Relaxed structures: Fm-3m Au(111) on P-3m1 BaMg2Bi2(0001)

3 cells of Au(111) on 1 of BaMg2Bi2(0001), with [11-2] along [11-20]; the film is strained by −3.5% and −3.5% in the plane and +4.6% along its normal. The learned potential PET-MAD placed the film on the substrate, for up to three pairs of terminations. DFT then relaxed up to 6 Å on each side of the interface, with the rest of the substrate held and the rest of the film rigid, and the same atoms of each slab alone.

The interface (Au15Ba3Bi6Mg6), relaxed in r2SCAN+rVV10:
30
Lattice="4.8605 0 0 -2.4302 4.2093 0 0 0 48" pbc="T T F"
Mg 2.427 1.406 6.655
Bi -0.001 2.807 7.207
Ba 0.003 0.004 9.508
Bi 2.43 1.403 11.711
Mg 0 2.806 12.643
Mg 2.43 1.403 14.657
Bi 0 2.806 15.589
Ba 0 0 17.774
Bi 2.43 1.403 19.959
Mg 0 2.806 20.891
Mg 2.43 1.403 22.905
Bi 0 2.806 23.837
Ba 2.417 4.2 26.006
Bi 2.398 1.369 28.176
Mg -0.033 2.75 29.071
Au 2.344 2.6 30.898
Au -0.087 1.182 31.385
Au -0.09 3.997 31.436
Au 1.577 3.965 33.824
Au 1.569 1.179 33.854
Au -0.882 2.577 33.853
Au 3.204 1.183 36.325
Au 0.774 2.586 36.325
Au -1.657 3.989 36.325
Au -0.035 1.177 38.82
Au 2.395 2.58 38.82
Au -0.035 3.983 38.82
Au 1.587 1.178 41.377
Au -0.843 2.581 41.377
Au 1.587 3.984 41.377

The strained slab of Fm-3m Au(111) alone (Au15), relaxed in r2SCAN+rVV10:
15
Lattice="4.8605 0 0 -2.4302 4.2093 0 0 0 24" pbc="T T F"
Au -0.111 1.084 7.017
Au 2.319 2.487 7.017
Au -0.111 3.89 7.017
Au 1.521 1.098 9.55
Au -0.909 2.501 9.55
Au 1.521 3.904 9.55
Au 3.165 1.113 12.006
Au 0.735 2.517 12.006
Au -1.695 3.92 12.006
Au -0.073 1.107 14.501
Au 2.357 2.51 14.501
Au -0.073 3.914 14.501
Au 1.549 1.108 17.059
Au -0.881 2.511 17.059
Au 1.549 3.914 17.059
